Relaxed structures from a DFT study of an adlayer of N(CH3)2 on Mo(110)

They can include metastable forms and reference structures, such as a clean host or a free molecule. Learned potentials proposed many of the starting structures, and made any amorphous part.

A slab (C8H24Mo64N4), relaxed in rev-vdW-DF2 with the first 32 atoms held:
100
Lattice="10.9074 0 0 -3.6358 10.2836 0 0 0 25" pbc="T T F"
Mo 0 0 6
Mo 2.727 0 6
Mo 5.454 0 6
Mo 8.181 0 6
Mo -0.909 2.571 6
Mo 1.818 2.571 6
Mo 4.545 2.571 6
Mo 7.272 2.571 6
Mo -1.818 5.142 6
Mo 0.909 5.142 6
Mo 3.636 5.142 6
Mo 6.363 5.142 6
Mo -2.727 7.713 6
Mo 0 7.713 6
Mo 2.727 7.713 6
Mo 5.454 7.713 6
Mo 0.909 1.285 8.226
Mo 3.636 1.285 8.226
Mo 6.363 1.285 8.226
Mo 9.089 1.285 8.226
Mo 0 3.856 8.226
Mo 2.727 3.856 8.226
Mo 5.454 3.856 8.226
Mo 8.181 3.856 8.226
Mo -0.909 6.427 8.226
Mo 1.818 6.427 8.226
Mo 4.545 6.427 8.226
Mo 7.272 6.427 8.226
Mo -1.818 8.998 8.226
Mo 0.909 8.998 8.226
Mo 3.636 8.998 8.226
Mo 6.363 8.998 8.226
Mo 4.549 2.569 10.449
Mo 0.912 5.139 10.449
Mo -2.723 7.711 10.449
Mo 4.547 10.28 10.449
Mo -0.904 2.577 10.483
Mo 1.804 2.591 10.458
Mo 7.248 2.577 10.458
Mo -1.809 5.127 10.47
Mo 3.653 5.138 10.47
Mo 6.358 5.135 10.483
Mo -0.024 7.719 10.458
Mo 2.732 7.719 10.483
Mo 5.44 7.733 10.457
Mo -3.618 10.28 10.47
Mo -0.913 10.277 10.483
Mo 1.827 10.268 10.47
Mo 9.069 1.247 12.546
Mo 3.665 1.317 12.547
Mo 1.798 6.389 12.546
Mo 7.301 6.459 12.547
Mo 6.356 1.347 12.569
Mo 2.667 3.842 12.569
Mo -0.915 6.489 12.569
Mo 6.303 8.983 12.569
Mo 0.86 1.232 12.701
Mo -0.011 3.763 12.7
Mo 5.538 3.898 12.7
Mo 8.215 3.92 12.701
Mo 4.496 6.373 12.701
Mo 3.625 8.905 12.7
Mo -1.734 9.04 12.7
Mo 0.944 9.062 12.702
N -1.338 3.883 14.463
N 4.982 5.109 14.463
N 2.298 9.025 14.463
N -2.289 10.251 14.463
H 3.275 0.848 14.809
H 6.083 0.875 14.773
H 9.379 1.772 14.809
H 3.019 4.259 14.773
H -1.188 6.017 14.773
H 6.91 5.99 14.809
H 2.108 6.914 14.808
H 6.656 9.401 14.773
C 3.926 4.574 15.336
C -1.185 5.057 15.336
C -3.345 9.716 15.336
C 2.452 10.198 15.336
C 2.414 0.423 15.366
C 9.495 2.725 15.366
C 6.05 5.565 15.366
C 2.224 7.867 15.366
H 4.291 3.696 15.903
H -0.235 5.005 15.903
H -2.98 8.839 15.903
H 3.401 10.146 15.902
H -0.49 2.628 15.973
H 6.447 4.727 15.974
H 3.147 7.771 15.973
H -0.825 9.868 15.974
H -0.058 0.196 16.06
H 2.041 1.211 16.05
H 8.628 2.815 16.051
H 8.887 5.133 16.06
H 3.577 5.337 16.06
H 5.677 6.352 16.051
H 1.357 7.956 16.051
H 1.616 10.274 16.061

A slab (C8H24Mo64N4), relaxed in rev-vdW-DF2 with the first 32 atoms held:
100
Lattice="10.9074 0 0 -3.6358 10.2836 0 0 0 25" pbc="T T F"
Mo 0 0 6
Mo 2.727 0 6
Mo 5.454 0 6
Mo 8.181 0 6
Mo -0.909 2.571 6
Mo 1.818 2.571 6
Mo 4.545 2.571 6
Mo 7.272 2.571 6
Mo -1.818 5.142 6
Mo 0.909 5.142 6
Mo 3.636 5.142 6
Mo 6.363 5.142 6
Mo -2.727 7.713 6
Mo 0 7.713 6
Mo 2.727 7.713 6
Mo 5.454 7.713 6
Mo 0.909 1.285 8.226
Mo 3.636 1.285 8.226
Mo 6.363 1.285 8.226
Mo 9.089 1.285 8.226
Mo 0 3.856 8.226
Mo 2.727 3.856 8.226
Mo 5.454 3.856 8.226
Mo 8.181 3.856 8.226
Mo -0.909 6.427 8.226
Mo 1.818 6.427 8.226
Mo 4.545 6.427 8.226
Mo 7.272 6.427 8.226
Mo -1.818 8.998 8.226
Mo 0.909 8.998 8.226
Mo 3.636 8.998 8.226
Mo 6.363 8.998 8.226
Mo 2.707 0.013 10.461
Mo 5.445 0.018 10.468
Mo 8.161 0.013 10.461
Mo 10.899 0.018 10.468
Mo -0.9 2.551 10.468
Mo 1.838 2.557 10.461
Mo 4.553 2.551 10.468
Mo 7.291 2.557 10.461
Mo 0.889 5.155 10.461
Mo 3.627 5.16 10.468
Mo 6.343 5.155 10.461
Mo 9.081 5.16 10.468
Mo -2.718 7.693 10.468
Mo 0.02 7.699 10.461
Mo 2.736 7.693 10.468
Mo 5.473 7.699 10.461
Mo 2.723 3.831 12.549
Mo 8.178 3.831 12.549
Mo 0.004 3.879 12.548
Mo 5.457 3.879 12.548
Mo -1.815 9.021 12.548
Mo 0.905 8.973 12.549
Mo 3.639 9.021 12.548
Mo 6.359 8.973 12.548
Mo 0.912 1.219 12.712
Mo 6.366 1.219 12.712
Mo 3.632 1.349 12.712
Mo 9.086 1.349 12.712
Mo -0.905 6.361 12.712
Mo 4.548 6.361 12.712
Mo 1.814 6.491 12.712
Mo 7.268 6.491 12.712
N 4.998 1.281 14.455
N 10.452 1.278 14.455
N 3.181 6.423 14.454
N 8.634 6.419 14.455
H -0.216 3.391 14.793
H 5.236 3.394 14.791
H 2.95 4.306 14.784
H 8.404 4.301 14.781
H -2.041 8.533 14.793
H 3.413 8.538 14.791
H 1.127 9.448 14.785
H 6.58 9.444 14.782
C 4.878 0.117 15.344
C 10.33 0.113 15.342
C -0.337 2.437 15.349
C 5.117 2.441 15.348
C 3.063 5.259 15.343
C 8.516 5.254 15.342
C -2.157 7.579 15.349
C 3.298 7.584 15.348
H 0.319 -0.001 15.983
H 5.775 0.004 15.984
H 3.987 0.216 15.996
H 9.439 0.212 15.994
H 0.549 2.333 16.006
H 6.004 2.338 16.004
H 4.217 2.554 15.985
H 9.67 2.55 15.985
H -1.494 5.142 15.982
H 3.961 5.147 15.983
H 7.625 5.35 15.993
H 2.173 5.356 15.996
H -1.269 7.478 16.005
H 4.187 7.483 16.002
H 2.399 7.694 15.986
H 7.85 7.688 15.987

A slab (C8H24Mo64N4), relaxed in rev-vdW-DF2 with the first 32 atoms held:
100
Lattice="10.9074 0 0 -3.6358 10.2836 0 0 0 25" pbc="T T F"
Mo 0 0 6
Mo 2.727 0 6
Mo 5.454 0 6
Mo 8.181 0 6
Mo -0.909 2.571 6
Mo 1.818 2.571 6
Mo 4.545 2.571 6
Mo 7.272 2.571 6
Mo -1.818 5.142 6
Mo 0.909 5.142 6
Mo 3.636 5.142 6
Mo 6.363 5.142 6
Mo -2.727 7.713 6
Mo 0 7.713 6
Mo 2.727 7.713 6
Mo 5.454 7.713 6
Mo 0.909 1.285 8.226
Mo 3.636 1.285 8.226
Mo 6.363 1.285 8.226
Mo 9.089 1.285 8.226
Mo 0 3.856 8.226
Mo 2.727 3.856 8.226
Mo 5.454 3.856 8.226
Mo 8.181 3.856 8.226
Mo -0.909 6.427 8.226
Mo 1.818 6.427 8.226
Mo 4.545 6.427 8.226
Mo 7.272 6.427 8.226
Mo -1.818 8.998 8.226
Mo 0.909 8.998 8.226
Mo 3.636 8.998 8.226
Mo 6.363 8.998 8.226
Mo 5.465 0.005 10.447
Mo 1.83 2.576 10.447
Mo 4.533 2.566 10.447
Mo -1.806 5.147 10.447
Mo 0.897 5.137 10.447
Mo 5.465 7.718 10.447
Mo 8.169 7.708 10.448
Mo 4.533 10.278 10.447
Mo 0.002 0.005 10.482
Mo 7.274 2.576 10.482
Mo 9.996 2.566 10.482
Mo 3.638 5.147 10.482
Mo 6.36 5.137 10.482
Mo 0.002 7.718 10.482
Mo 2.724 7.708 10.482
Mo -0.911 10.279 10.482
Mo 3.61 1.309 12.565
Mo 6.388 1.262 12.564
Mo 2.753 3.833 12.565
Mo -0.026 3.88 12.564
Mo -0.884 6.404 12.564
Mo 7.245 6.451 12.565
Mo 3.611 9.022 12.565
Mo 6.388 8.975 12.565
Mo 0.883 1.246 12.689
Mo 9.116 1.325 12.687
Mo 8.154 3.816 12.688
Mo 5.479 3.896 12.688
Mo 4.519 6.388 12.689
Mo 1.844 6.467 12.688
Mo -1.793 9.037 12.689
Mo 0.882 8.959 12.688
N -0.456 1.291 14.46
N 6.816 3.851 14.46
N 3.181 6.429 14.46
N -0.455 8.992 14.46
H 3.283 0.837 14.794
H 6.712 1.72 14.782
H -0.351 3.423 14.782
H 3.078 4.3 14.789
H 6.925 5.979 14.793
H -0.553 6.861 14.782
H 3.285 8.559 14.787
H 6.718 9.447 14.793
C -0.351 2.462 15.344
C 6.707 2.68 15.343
C 3.073 5.261 15.348
C 3.286 7.598 15.346
C -0.561 7.821 15.343
C 10.344 0.126 15.35
C 6.923 5.016 15.35
C -0.351 10.158 15.351
H 9.409 0.167 15.943
H 0.578 2.421 15.945
H 5.774 2.721 15.939
H 2.139 5.304 15.943
H 4.216 7.555 15.946
H -1.495 7.859 15.938
H 9.694 2.525 16.038
H 7.565 2.619 16.044
H 7.853 4.97 15.951
H 6.062 5.076 16.047
H 3.93 5.204 16.049
H 2.425 7.659 16.043
H 0.296 7.762 16.044
H 0.579 10.114 15.951
H -1.212 10.214 16.048
H 0.291 0.072 16.054

A slab (C8H24Mo64N4), relaxed in rev-vdW-DF2 with the first 32 atoms held:
100
Lattice="10.9074 0 0 -3.6358 10.2836 0 0 0 25" pbc="T T F"
Mo 0 0 6
Mo 2.727 0 6
Mo 5.454 0 6
Mo 8.181 0 6
Mo -0.909 2.571 6
Mo 1.818 2.571 6
Mo 4.545 2.571 6
Mo 7.272 2.571 6
Mo -1.818 5.142 6
Mo 0.909 5.142 6
Mo 3.636 5.142 6
Mo 6.363 5.142 6
Mo -2.727 7.713 6
Mo 0 7.713 6
Mo 2.727 7.713 6
Mo 5.454 7.713 6
Mo 0.909 1.285 8.226
Mo 3.636 1.285 8.226
Mo 6.363 1.285 8.226
Mo 9.089 1.285 8.226
Mo 0 3.856 8.226
Mo 2.727 3.856 8.226
Mo 5.454 3.856 8.226
Mo 8.181 3.856 8.226
Mo -0.909 6.427 8.226
Mo 1.818 6.427 8.226
Mo 4.545 6.427 8.226
Mo 7.272 6.427 8.226
Mo -1.818 8.998 8.226
Mo 0.909 8.998 8.226
Mo 3.636 8.998 8.226
Mo 6.363 8.998 8.226
Mo 5.454 0.001 10.445
Mo -0.909 2.572 10.445
Mo 3.636 5.143 10.445
Mo -2.727 7.714 10.445
Mo 0 0.001 10.465
Mo 8.167 0.01 10.47
Mo 1.805 2.581 10.47
Mo 4.545 2.572 10.466
Mo 7.285 2.562 10.47
Mo -1.818 5.143 10.465
Mo 0.923 5.133 10.47
Mo 6.349 5.152 10.47
Mo -0.013 7.723 10.47
Mo 2.727 7.714 10.465
Mo 5.467 7.704 10.47
Mo -0.895 10.275 10.47
Mo 0.866 1.28 12.563
Mo 3.68 1.295 12.563
Mo 5.41 3.851 12.563
Mo 8.223 3.866 12.563
Mo -0.952 6.421 12.563
Mo 1.862 6.436 12.563
Mo 3.592 8.993 12.563
Mo 6.406 9.008 12.563
Mo 9.069 1.235 12.679
Mo 6.386 1.341 12.68
Mo 2.706 3.805 12.68
Mo 0.023 3.911 12.68
Mo 7.251 6.377 12.68
Mo 4.568 6.482 12.68
Mo 0.888 8.947 12.68
Mo -1.795 9.053 12.68
N 7.728 1.298 14.446
N 1.365 3.861 14.446
N 5.91 6.439 14.446
N -0.452 9.003 14.446
H 3.404 0.837 14.776
H 1.147 1.745 14.783
H 7.947 3.418 14.77
H 5.689 4.325 14.79
H 1.588 5.979 14.776
H -0.67 6.887 14.783
H 6.129 8.559 14.77
H 3.871 9.468 14.79
C 7.631 0.139 15.343
C 7.83 2.465 15.33
C 1.268 2.699 15.339
C 1.467 5.026 15.334
C 5.813 5.28 15.343
C 6.011 7.607 15.33
C -0.55 7.841 15.338
C -0.351 10.168 15.334
H 8.541 0.032 15.966
H 6.755 0.236 16.014
H 8.711 2.376 15.996
H 2.177 2.592 15.964
H 6.924 2.577 15.96
H 0.39 2.792 16.008
H 2.347 4.934 16.002
H 0.559 5.137 15.961
H 6.723 5.174 15.966
H 4.937 5.377 16.014
H 6.892 7.518 15.997
H 0.359 7.734 15.965
H 5.105 7.719 15.959
H -1.428 7.934 16.008
H 0.529 10.076 16.001
H -1.258 10.278 15.962

A slab (C12H36Mo64N6), relaxed in rev-vdW-DF2 with the first 32 atoms held:
118
Lattice="10.9074 0 0 -3.6358 10.2836 0 0 0 25" pbc="T T F"
Mo 0 0 6
Mo 2.727 0 6
Mo 5.454 0 6
Mo 8.181 0 6
Mo -0.909 2.571 6
Mo 1.818 2.571 6
Mo 4.545 2.571 6
Mo 7.272 2.571 6
Mo -1.818 5.142 6
Mo 0.909 5.142 6
Mo 3.636 5.142 6
Mo 6.363 5.142 6
Mo -2.727 7.713 6
Mo 0 7.713 6
Mo 2.727 7.713 6
Mo 5.454 7.713 6
Mo 0.909 1.285 8.226
Mo 3.636 1.285 8.226
Mo 6.363 1.285 8.226
Mo 9.089 1.285 8.226
Mo 0 3.856 8.226
Mo 2.727 3.856 8.226
Mo 5.454 3.856 8.226
Mo 8.181 3.856 8.226
Mo -0.909 6.427 8.226
Mo 1.818 6.427 8.226
Mo 4.545 6.427 8.226
Mo 7.272 6.427 8.226
Mo -1.818 8.998 8.226
Mo 0.909 8.998 8.226
Mo 3.636 8.998 8.226
Mo 6.363 8.998 8.226
Mo -2.708 7.701 10.435
Mo -0.019 7.724 10.435
Mo 2.745 7.701 10.435
Mo 5.435 7.724 10.435
Mo 2.692 0.021 10.472
Mo 8.146 0.021 10.472
Mo -0.863 2.549 10.493
Mo 4.591 2.549 10.493
Mo 1.77 2.593 10.492
Mo 7.223 2.593 10.492
Mo -1.784 5.12 10.472
Mo 3.67 5.12 10.472
Mo 0.886 5.151 10.454
Mo 6.34 5.151 10.454
Mo -3.614 10.276 10.459
Mo 1.84 10.276 10.459
Mo 3.619 1.304 12.539
Mo 9.073 1.304 12.539
Mo 2.731 3.837 12.538
Mo 8.185 3.837 12.538
Mo 1.83 6.409 12.505
Mo 7.284 6.409 12.505
Mo 0.893 9.012 12.505
Mo 6.347 9.012 12.505
Mo -0.96 6.439 12.664
Mo 4.494 6.439 12.664
Mo -1.769 8.982 12.665
Mo 3.685 8.982 12.665
Mo 0.913 1.238 12.932
Mo 6.367 1.238 12.932
Mo -0.005 3.896 12.929
Mo 5.449 3.896 12.929
N -0.365 5.526 14.527
N 5.088 5.526 14.527
N -2.368 9.881 14.532
N 3.086 9.881 14.533
N 0.425 2.558 14.602
N 5.879 2.558 14.603
H 1.652 6.33 14.618
H 7.106 6.331 14.617
H 1.065 9.082 14.618
H 6.518 9.083 14.618
H 3.899 1.873 14.871
H 9.352 1.874 14.871
H 2.382 3.267 14.942
H 7.835 3.268 14.942
H 3.156 4.93 15.144
H 8.61 4.93 15.143
H 3.203 0.174 15.159
H 8.657 0.175 15.159
C 0.731 6.186 15.228
C 6.185 6.186 15.228
C 1.99 9.213 15.226
C 7.444 9.213 15.226
C -0.685 2.18 15.472
C 4.768 2.18 15.472
C 1.509 2.923 15.513
C 6.963 2.923 15.513
C -1.429 5.46 15.537
C 4.025 5.46 15.537
C -1.304 9.93 15.544
C 4.149 9.93 15.544
H 0.409 7.178 15.587
H 5.862 7.178 15.587
H 2.312 8.213 15.566
H 7.765 8.214 15.566
H -1.749 6.48 15.834
H 3.705 6.479 15.834
H -0.992 8.904 15.829
H 4.462 8.904 15.829
H -0.397 1.353 16.144
H 5.057 1.353 16.144
H 1.828 2.067 16.131
H 7.282 2.067 16.131
H -1.008 3.02 16.111
H 4.445 3.019 16.111
H 1.073 5.609 16.112
H 6.527 5.609 16.111
H 1.656 9.773 16.123
H 7.109 9.774 16.122
H 1.189 3.722 16.205
H 6.642 3.722 16.205
H 1.979 0.139 16.473
H 7.433 0.14 16.473
H -1.074 4.957 16.46
H 4.38 4.957 16.46

A slab (C12H36Mo64N6), relaxed in rev-vdW-DF2 with the first 32 atoms held:
118
Lattice="10.9074 0 0 -3.6358 10.2836 0 0 0 25" pbc="T T F"
Mo 0 0 6
Mo 2.727 0 6
Mo 5.454 0 6
Mo 8.181 0 6
Mo -0.909 2.571 6
Mo 1.818 2.571 6
Mo 4.545 2.571 6
Mo 7.272 2.571 6
Mo -1.818 5.142 6
Mo 0.909 5.142 6
Mo 3.636 5.142 6
Mo 6.363 5.142 6
Mo -2.727 7.713 6
Mo 0 7.713 6
Mo 2.727 7.713 6
Mo 5.454 7.713 6
Mo 0.909 1.285 8.226
Mo 3.636 1.285 8.226
Mo 6.363 1.285 8.226
Mo 9.089 1.285 8.226
Mo 0 3.856 8.226
Mo 2.727 3.856 8.226
Mo 5.454 3.856 8.226
Mo 8.181 3.856 8.226
Mo -0.909 6.427 8.226
Mo 1.818 6.427 8.226
Mo 4.545 6.427 8.226
Mo 7.272 6.427 8.226
Mo -1.818 8.998 8.226
Mo 0.909 8.998 8.226
Mo 3.636 8.998 8.226
Mo 6.363 8.998 8.226
Mo 1.834 2.567 10.445
Mo 7.288 2.566 10.444
Mo 3.62 5.146 10.444
Mo 9.074 5.146 10.443
Mo 5.429 0.021 10.451
Mo 10.883 0.02 10.451
Mo 4.504 2.597 10.473
Mo 9.958 2.597 10.473
Mo 0.95 5.116 10.473
Mo 6.403 5.116 10.473
Mo 0.024 7.692 10.45
Mo 2.689 7.733 10.485
Mo 5.478 7.692 10.451
Mo 8.142 7.733 10.485
Mo -0.872 10.263 10.485
Mo 4.582 10.263 10.485
Mo 0.908 1.269 12.521
Mo 6.362 1.269 12.518
Mo -0.002 3.855 12.531
Mo 5.449 3.856 12.531
Mo -0.91 6.441 12.518
Mo 4.544 6.441 12.52
Mo -1.82 8.997 12.523
Mo 3.636 8.998 12.523
Mo 3.583 1.268 12.68
Mo 9.043 1.27 12.68
Mo 1.869 6.443 12.679
Mo 7.317 6.44 12.68
Mo 2.727 3.855 12.87
Mo 8.181 3.855 12.864
Mo 0.908 8.997 12.89
Mo 6.361 8.997 12.891
N 4.186 0.223 14.498
N 9.639 0.222 14.498
N 1.261 7.484 14.497
N 6.715 7.485 14.498
H 0.746 0.991 14.665
H 6.179 1.055 14.661
H -0.734 6.654 14.657
H 4.699 6.715 14.661
N 2.716 3.855 14.902
N 8.169 3.855 14.896
H -2.259 8.152 15.02
H 3.171 8.213 15.022
H -1.362 9.779 15.018
H 4.068 9.84 15.016
H 0.762 3.153 15.133
H 6.186 3.237 15.123
H -0.759 4.479 15.143
H 4.665 4.563 15.154
C -0.148 0.741 15.276
C 5.289 0.785 15.272
C 0.157 6.921 15.268
C 5.594 6.964 15.273
C 8.577 0.019 15.488
C 2.308 7.73 15.493
C 7.776 7.687 15.49
C -0.499 10.259 15.491
C 1.614 3.456 15.746
C 7.05 3.507 15.738
C 9.282 4.199 15.749
H -0.448 1.652 15.819
H 4.96 1.697 15.796
C 3.81 4.25 15.758
H 0.484 6.007 15.791
H 5.894 6.051 15.813
H 8.261 0.982 15.93
H 8.093 6.723 15.929
H 0.21 0.009 16.025
H 5.666 0.076 16.035
H 2.796 0.921 15.951
H 2.649 6.784 15.951
H -0.22 7.628 16.032
H 5.234 7.694 16.023
H 7.423 8.325 16.324
H 1.931 8.373 16.313
H -0.124 9.615 16.311
H 5.291 9.662 16.322
H 1.892 2.615 16.416
H 7.288 2.656 16.412
H 9.561 3.346 16.402
H 4.121 3.412 16.417
H 1.302 4.288 16.412
H 6.771 4.354 16.399
H 9.036 5.041 16.431
H 3.523 5.083 16.436

A slab (C14H42Mo64N7), relaxed in rev-vdW-DF2 with the first 32 atoms held:
127
Lattice="10.9074 0 0 -3.6358 10.2836 0 0 0 25" pbc="T T F"
Mo 0 0 6
Mo 2.727 0 6
Mo 5.454 0 6
Mo 8.181 0 6
Mo -0.909 2.571 6
Mo 1.818 2.571 6
Mo 4.545 2.571 6
Mo 7.272 2.571 6
Mo -1.818 5.142 6
Mo 0.909 5.142 6
Mo 3.636 5.142 6
Mo 6.363 5.142 6
Mo -2.727 7.713 6
Mo 0 7.713 6
Mo 2.727 7.713 6
Mo 5.454 7.713 6
Mo 0.909 1.285 8.226
Mo 3.636 1.285 8.226
Mo 6.363 1.285 8.226
Mo 9.089 1.285 8.226
Mo 0 3.856 8.226
Mo 2.727 3.856 8.226
Mo 5.454 3.856 8.226
Mo 8.181 3.856 8.226
Mo -0.909 6.427 8.226
Mo 1.818 6.427 8.226
Mo 4.545 6.427 8.226
Mo 7.272 6.427 8.226
Mo -1.818 8.998 8.226
Mo 0.909 8.998 8.226
Mo 3.636 8.998 8.226
Mo 6.363 8.998 8.226
Mo 2.689 0.013 10.445
Mo 3.635 5.141 10.441
Mo 5.432 0.032 10.462
Mo 10.859 0.005 10.46
Mo 1.837 2.533 10.467
Mo 4.561 2.542 10.463
Mo 7.304 2.559 10.486
Mo 9.998 2.568 10.452
Mo 0.892 5.171 10.464
Mo 6.35 5.156 10.462
Mo 9.065 5.153 10.451
Mo -2.719 7.689 10.479
Mo 0.018 7.701 10.461
Mo 2.746 7.679 10.468
Mo 5.453 7.695 10.452
Mo 4.544 10.273 10.454
Mo -0.025 3.879 12.504
Mo 2.703 3.873 12.509
Mo 5.456 3.901 12.531
Mo 0.859 9.042 12.512
Mo 3.627 8.979 12.507
Mo -1.836 9.053 12.534
Mo 6.304 1.262 12.637
Mo 8.214 3.797 12.649
Mo 7.324 6.521 12.642
Mo 6.36 9.017 12.645
Mo 1.006 1.314 12.687
Mo 1.82 6.36 12.691
Mo 9.079 1.252 12.775
Mo -0.871 6.461 12.832
Mo 3.659 1.309 12.911
Mo 4.555 6.413 12.854
N 8.951 2.678 14.44
H 6.251 3.627 14.443
H 3.364 9.878 14.398
N 5.516 9.963 14.422
H -0.033 3.665 14.531
H 4.434 3.752 14.549
N 8.535 6.599 14.465
H 0.49 8.95 14.485
N 2.211 1.577 14.613
N 5.205 1.737 14.563
H 2.134 3.728 14.602
N 0.683 6.776 14.558
H -2.391 8.707 14.604
C 5.311 3.16 14.886
N 4.617 6.316 14.894
C 4.253 9.489 14.988
H 7.166 1.894 15.1
C -0.666 2.912 15.061
H 7.527 4.869 15.115
H 2.715 5.497 15.124
C 0.997 8.113 15.06
H 2.078 8.281 15.148
H 4.211 8.393 15.064
H -3.466 10.274 15.097
H -0.077 1.996 15.156
H 6.493 7.138 15.237
C -2.188 7.814 15.235
C 2.262 2.862 15.294
H -1.638 4.845 15.417
C 8.39 5.478 15.404
H -1.189 9.901 15.398
C 8.054 2.335 15.534
C 6.469 10.037 15.521
H 0.602 4.9 15.562
C 2.245 0.629 15.74
C 3.543 5.856 15.735
H -1.192 7.887 15.679
H 1.213 10.256 15.694
C 5.251 0.973 15.823
C 0.552 5.961 15.779
C 5.669 6.705 15.802
H 3.197 2.986 15.857
H 1.454 2.967 16.044
H 5.434 3.371 15.963
H 4.071 9.913 15.991
H -0.781 3.349 16.077
H 8.001 7.897 16.071
H 0.57 8.291 16.071
H 6.53 9.087 16.069
H 6.266 0.878 16.238
H 8.508 1.611 16.225
H 7.788 3.214 16.152
H 9.839 0.518 16.274
H 1.302 0.653 16.314
H -0.393 6.179 16.299
H 3.871 5.056 16.435
H 6.024 5.832 16.383
H 8.218 5.837 16.436
H 3.189 6.689 16.378
H 3.013 0.905 16.469
H 1.344 6.188 16.507
H 4.669 1.483 16.607
H 5.303 7.435 16.556

A slab (C14H42Mo64N7), relaxed in rev-vdW-DF2 with the first 32 atoms held:
127
Lattice="10.9074 0 0 -3.6358 10.2836 0 0 0 25" pbc="T T F"
Mo 0 0 6
Mo 2.727 0 6
Mo 5.454 0 6
Mo 8.181 0 6
Mo -0.909 2.571 6
Mo 1.818 2.571 6
Mo 4.545 2.571 6
Mo 7.272 2.571 6
Mo -1.818 5.142 6
Mo 0.909 5.142 6
Mo 3.636 5.142 6
Mo 6.363 5.142 6
Mo -2.727 7.713 6
Mo 0 7.713 6
Mo 2.727 7.713 6
Mo 5.454 7.713 6
Mo 0.909 1.285 8.226
Mo 3.636 1.285 8.226
Mo 6.363 1.285 8.226
Mo 9.089 1.285 8.226
Mo 0 3.856 8.226
Mo 2.727 3.856 8.226
Mo 5.454 3.856 8.226
Mo 8.181 3.856 8.226
Mo -0.909 6.427 8.226
Mo 1.818 6.427 8.226
Mo 4.545 6.427 8.226
Mo 7.272 6.427 8.226
Mo -1.818 8.998 8.226
Mo 0.909 8.998 8.226
Mo 3.636 8.998 8.226
Mo 6.363 8.998 8.226
Mo 2.688 0.013 10.445
Mo 3.634 5.141 10.441
Mo 5.431 0.031 10.462
Mo 10.858 0.005 10.46
Mo 1.836 2.533 10.467
Mo 4.56 2.542 10.463
Mo 7.303 2.56 10.486
Mo 9.997 2.569 10.452
Mo 0.891 5.171 10.464
Mo 6.348 5.156 10.461
Mo 9.063 5.153 10.451
Mo 0.017 7.701 10.461
Mo 2.745 7.679 10.468
Mo 5.452 7.695 10.453
Mo 8.187 7.689 10.48
Mo 4.543 10.273 10.454
Mo -0.026 3.879 12.504
Mo 2.702 3.874 12.509
Mo 5.454 3.901 12.531
Mo 0.857 9.042 12.512
Mo 3.624 8.979 12.507
Mo -1.838 9.054 12.534
Mo 6.301 1.263 12.637
Mo 8.212 3.798 12.648
Mo 7.322 6.522 12.642
Mo 6.359 9.019 12.646
Mo 1.004 1.315 12.687
Mo 1.818 6.36 12.69
Mo 9.077 1.253 12.775
Mo -0.874 6.462 12.833
Mo 3.656 1.31 12.91
Mo 4.553 6.414 12.854
N 8.947 2.68 14.439
H 6.244 3.631 14.448
H 3.36 9.886 14.395
N 5.513 9.964 14.424
H -0.039 3.668 14.532
H 4.427 3.753 14.544
N 8.531 6.603 14.466
H 0.489 8.951 14.485
N 2.207 1.578 14.613
N 5.199 1.739 14.564
H 2.127 3.729 14.603
N 0.679 6.776 14.557
H -2.398 8.711 14.602
C 5.304 3.162 14.885
N 4.613 6.32 14.895
C 4.247 9.491 14.985
H 7.159 1.901 15.096
C -0.671 2.914 15.062
H 7.513 4.88 15.123
H 2.713 5.498 15.123
C 0.993 8.112 15.06
H 4.201 8.394 15.055
H -3.473 10.279 15.104
H -0.081 2 15.159
H 6.484 7.151 15.24
C -2.194 7.819 15.234
H 2.074 8.279 15.152
C 2.257 2.864 15.295
H -1.652 4.843 15.413
C 8.382 5.483 15.406
H -1.191 9.902 15.396
C 8.047 2.339 15.532
C 6.462 10.042 15.526
H 0.601 4.9 15.563
C 2.242 0.629 15.739
C 3.539 5.859 15.736
H -1.198 7.893 15.678
H 1.21 10.258 15.697
C 5.247 0.976 15.825
C 0.547 5.961 15.778
C 5.661 6.716 15.804
H 3.192 2.988 15.857
H 1.449 2.968 16.046
H 5.419 3.375 15.963
H 4.063 9.91 15.989
H 7.782 3.219 16.149
H -0.788 3.353 16.077
H 7.995 7.903 16.07
H 0.563 8.291 16.07
H 6.522 9.094 16.077
H 6.263 0.882 16.238
H 8.497 1.613 16.224
H 9.829 0.525 16.275
H 1.3 0.652 16.314
H -0.401 6.176 16.296
H 3.868 5.061 16.437
H 6.018 5.847 16.39
H 8.219 5.843 16.439
H 3.182 6.693 16.377
H 3.011 0.905 16.468
H 1.336 6.191 16.509
H 4.667 1.487 16.609
H 5.29 7.447 16.555
